Relaxed crystal structures

CuNiMnO4 (P4122), relaxed in r2SCAN+U:
{"group": "P4_122", "cell": {"a": 5.814, "c": 8.356}, "sites": [["Ni", "4a", 0, 0.2584, 0], ["Mn", "4b", 0.5, 0.2583, 0], ["Cu", "4c", 0.2298, 0.2298, 0.375], ["O", "8d", 0.9688, 0.2696, 0.243], ["O", "8d", 0.5093, 0.2641, 0.229]]}

Cu3Zn(P2O7)2 (P1), relaxed in r2SCAN+U:
{"group": "P1", "cell": {"a": 5.302, "b": 5.41, "c": 9.488, "alpha": 105.61, "beta": 104.95, "gamma": 98.98}, "sites": [["Cu", "1a", 0, 0, 0], ["Cu", "1a", 0.1305, 0.8713, 0.5021], ["Cu", "1a", 0.57, 0.5637, 0.5202], ["Zn", "1a", 0.7227, 0.4638, 0.0287], ["P", "1a", 0.3486, 0.7376, 0.2161], ["P", "1a", 0.347, 0.6943, 0.8017], ["P", "1a", 0.8282, 0.2136, 0.3041], ["P", "1a", 0.8703, 0.2168, 0.7158], ["O", "1a", 0.0425, 0.1126, 0.3928], ["O", "1a", 0.0738, 0.759, 0.1235], ["O", "1a", 0.24, 0.9071, 0.8872], ["O", "1a", 0.1607, 0.4067, 0.7608], ["O", "1a", 0.3389, 0.7092, 0.3718], ["O", "1a", 0.3545, 0.7227, 0.6449], ["O", "1a", 0.5365, 0.0213, 0.254], ["O", "1a", 0.4459, 0.5204, 0.1271], ["O", "1a", 0.6215, 0.6822, 0.8934], ["O", "1a", 0.6522, 0.3161, 0.6283], ["O", "1a", 0.8006, 0.4802, 0.3954], ["O", "1a", 0.8337, 0.2046, 0.8702], ["O", "1a", 0.8722, 0.2297, 0.1524], ["O", "1a", 0.8925, 0.9484, 0.6229]]}
